Relaxed surfaces of MgBe3B2N2 (R3m)

Miller indices refer to the conventional cell with roughly a = 2.9 Å, c = 25.3 Å. A slab's termination, or an adsorbate's site, needn't be the most stable one. Unless it was free, the lattice is the bulk crystal's, which may come from another functional.

A (0001) slab (8 B, 12 Be, 4 Mg and 8 N atoms), relaxed in r2SCAN with the first 16 atoms held:
32
Lattice="2.9642 0 0 0 5.1341 0 0 0 30.7755" pbc="T T F"
N 1.482 0.856 11.548
N 0 3.423 11.548
Be 0 1.711 12.124
Be 1.482 4.278 12.124
Be 1.482 0.856 13.526
Be 0 3.423 13.526
N 0 1.711 13.795
N 1.482 4.278 13.795
Be 0 1.711 15.388
Be 1.482 4.278 15.388
B 0 0 16.541
B 1.482 0.856 16.544
B 1.482 2.567 16.541
B 0 3.423 16.544
Mg 0 1.711 18.506
Mg 1.482 4.278 18.506
Be 0 0.017 7.641
B 1.482 0.905 8.34
B 0 1.74 8.327
B 0 3.402 8.275
B 1.482 4.251 8.327
Mg 1.482 2.568 10.232
Mg 0 0.003 10.302
N 0 0.006 19.875
N 1.482 2.565 20.008
Be 1.482 0.85 20.344
Be 0 3.418 20.446
Be 0 0.152 21.642
Be 1.482 2.378 21.895
N 1.482 0.742 22.101
N 0 3.548 22.254
Be 1.482 4.338 22.665

A (0001) slab (4 B, 6 Be, 2 Mg and 4 N atoms), relaxed in r2SCAN with the first 6 atoms held:
16
Lattice="2.9642 0 0 -1.4821 2.567 0 0 0 29.3735" pbc="T T F"
Mg 1.482 0.856 12.14
N 0 1.711 13.409
Be 0 0 13.986
Be 0 1.711 15.388
N 0 0 15.656
Be 0 0 17.249
Be 0 0 7.186
N 1.482 0.856 7.386
Be 1.482 0.856 8.973
B 0 0 10.183
B 0 1.711 10.178
B 1.482 0.856 18.415
B 0 1.711 18.433
Mg 0 0 20.249
N 1.482 0.856 21.733
Be 0 1.711 22.064

A (01-15) slab (10 B, 15 Be, 5 Mg and 10 N atoms), relaxed in r2SCAN with the first 12 atoms held:
40
Lattice="2.9642 0 0 1.4821 9.2736 0 0 0 24.9357" pbc="T T F"
B 2.964 2.515 10.716
Be 1.482 8.324 10.843
Be 1.482 1.097 10.943
Be 1.482 6.291 11.715
B 2.964 1.728 12.236
N 2.964 5.385 12.208
Mg 1.482 3.863 12.382
N 1.482 7.773 12.486
B 1.482 1.331 12.994
Be 2.964 7.14 13.121
Be 1.482 9.186 13.221
Be 2.964 5.107 13.993
Be 1.482 8.471 7.42
N 2.964 7.607 7.657
Mg 1.482 6.15 7.827
B 2.964 4.019 7.919
N 2.964 0.673 7.994
B 1.482 3.669 8.305
Be 2.964 2.132 8.425
Be 1.482 0.226 8.632
Be 2.964 7.429 9.463
B 1.482 2.904 9.985
N 1.482 6.544 9.96
Mg 2.964 5.053 10.142
N 2.964 8.931 10.248
B 1.482 0.564 14.544
N 1.482 4.216 14.495
Mg 2.964 2.649 14.628
N 2.964 6.59 14.785
B 2.964 0.208 15.289
Be 1.482 5.953 15.376
Be 2.964 8.044 15.478
Be 1.482 3.856 16.217
N 2.964 3.059 16.749
B 1.482 8.671 16.873
Mg 1.482 1.506 17.004
N 1.482 5.361 17.108
Be 2.964 4.686 17.356
B 2.964 8.157 17.495
Be 1.482 6.895 17.7

A (01-12) slab (10 B, 15 Be, 5 Mg and 10 N atoms), relaxed in r2SCAN with the first 14 atoms held:
40
Lattice="2.9642 0 0 0 8.4038 0 0 0 26.9479" pbc="T T F"
B 0 6.612 11.411
Be 0 1.936 12.186
B 1.482 6.434 12.248
N 0 3.571 12.527
N 1.482 1.197 12.907
Be 0 5.131 12.851
Be 1.482 3.134 13.31
Mg 0 8.184 13.486
B 1.482 6.089 13.924
Be 1.482 1.413 14.7
B 0 5.912 14.761
N 1.482 3.049 15.04
N 0 0.675 15.42
Be 1.482 4.609 15.364
Be 0 2.985 7.45
N 0 4.579 7.637
N 1.482 2.205 7.884
Be 0 6.088 7.925
Mg 0 0.768 8.331
Be 1.482 4.279 8.352
B 1.482 7.108 8.921
Be 1.482 2.44 9.668
B 0 6.994 9.674
N 1.482 4.08 10.066
Be 1.482 5.637 10.345
N 0 1.725 10.403
Be 0 3.625 10.802
Mg 1.482 0.317 10.919
Be 0 2.629 15.773
Mg 1.482 7.62 15.978
B 0 5.607 16.472
Be 0 0.87 17.122
B 1.482 5.486 17.284
N 0 2.544 17.573
N 1.482 0.275 17.893
Be 0 4.125 17.883
Be 1.482 1.963 18.017
Mg 0 7.389 18.62
B 1.482 5.265 19.076
B 0 5.249 19.529

A (01-18) slab (12 B, 18 Be, 6 Mg and 12 N atoms), relaxed in r2SCAN with the first 21 atoms held:
48
Lattice="2.9642 0 0 0 10.7031 0 0 0 26.3538" pbc="T T F"
Be 0 1.551 11.107
Be 1.482 5.702 11.221
Mg 0 9.741 11.242
B 0 7.136 11.3
N 1.482 0.561 11.396
N 0 2.836 12.175
B 0 6.044 12.618
Be 1.482 2.082 12.661
Be 1.482 10.613 13.08
Be 0 4.06 13.194
Mg 1.482 8.099 13.215
B 1.482 5.494 13.274
N 0 9.622 13.369
N 1.482 1.194 14.148
Be 0 0.44 14.635
B 1.482 4.402 14.591
Be 0 8.971 15.053
Be 1.482 2.418 15.167
B 0 3.852 15.247
Mg 0 6.457 15.188
N 1.482 7.98 15.342
Mg 0 2.367 7.248
N 1.482 3.772 7.413
Be 0 4.689 7.387
N 0 5.962 8.302
Be 1.482 5.382 8.818
B 0 9.28 8.857
Be 0 7.311 9.045
Be 1.482 3.129 9.149
B 1.482 8.792 9.214
Mg 1.482 0.594 9.274
N 0 2.135 9.376
N 1.482 4.424 10.245
Be 0 3.755 10.749
B 1.482 7.672 10.651
N 0 10.256 16.128
B 0 2.799 16.632
Be 1.482 9.53 16.576
Be 1.482 7.275 16.964
Be 0 0.86 17.109
B 1.482 2.302 17.273
Mg 1.482 4.811 17.263
N 0 6.376 17.316
N 1.482 8.533 18.154
Be 0 7.821 18.256
B 1.482 1.075 18.571
B 0 0.5 19.026
Be 1.482 9.923 18.99
